Relaxed crystal structures

Ba4N2BrF (R-3m), relaxed in r2SCAN+rVV10:
{"group": "R-3m", "cell": {"a": 4.044, "c": 43.244}, "sites": [["Ba", "6c", 0, 0, 0.1264], ["Ba", "6c", 0, 0, 0.3912], ["N", "6c", 0, 0, 0.2412], ["Br", "3a", 0, 0, 0], ["F", "3b", 0, 0, 0.5]]}

Cd2NF (I41/amd), relaxed in r2SCAN+rVV10:
{"group": "I4_1/amd", "origin": 1, "cell": {"a": 4.622, "c": 10.672}, "sites": [["Cd", "8e", 0, 0, 0.2195], ["N", "4a", 0, 0, 0], ["F", "4b", 0, 0, 0.5]]}

Zn2InN2F (I-4m2), relaxed in r2SCAN+rVV10:
{"group": "I-4m2", "cell": {"a": 3.488, "c": 13.318}, "sites": [["In", "2a", 0, 0, 0], ["Zn", "4e", 0, 0, 0.3452], ["N", "4f", 0, 0.5, 0.0962], ["F", "2d", 0, 0.5, 0.75]]}

Zn2In2N3F (P-4m2), relaxed in r2SCAN+rVV10:
{"group": "P-4m2", "cell": {"a": 3.498, "c": 9.144}, "sites": [["In", "2g", 0, 0.5, 0.1378], ["Zn", "2g", 0, 0.5, 0.6379], ["N", "1a", 0, 0, 0], ["N", "2f", 0.5, 0.5, 0.2772], ["F", "1d", 0, 0, 0.5]]}

Zn2In2N3F (Pmc21), relaxed in r2SCAN+rVV10:
{"group": "Pmc2_1", "cell": {"a": 3.494, "b": 11.581, "c": 5.624}, "sites": [["Zn", "2a", 0, 0.0873, 0.979], ["Zn", "2b", 0.5, 0.1752, 0.5709], ["In", "2b", 0.5, 0.3183, 1.0403], ["In", "2a", 0, 0.4139, 0.5366], ["N", "2b", 0.5, 0.141, 0.9085], ["N", "2b", 0.5, 0.3228, 0.4187], ["N", "2a", 0, 0.4094, 0.9198], ["F", "2a", 0, 0.0907, 0.417]]}

Zn4In3N5F2 (I-4m2), relaxed in r2SCAN+rVV10:
{"group": "I-4m2", "cell": {"a": 3.494, "c": 31.605}, "sites": [["In", "2a", 0, 0, 0], ["In", "4e", 0, 0, 0.2899], ["Zn", "4e", 0, 0, 0.4349], ["Zn", "4e", 0, 0, 0.145], ["N", "4f", 0, 0.5, 0.0405], ["N", "4f", 0, 0.5, 0.1697], ["N", "2d", 0, 0.5, 0.75], ["F", "4f", 0, 0.5, 0.6051]]}
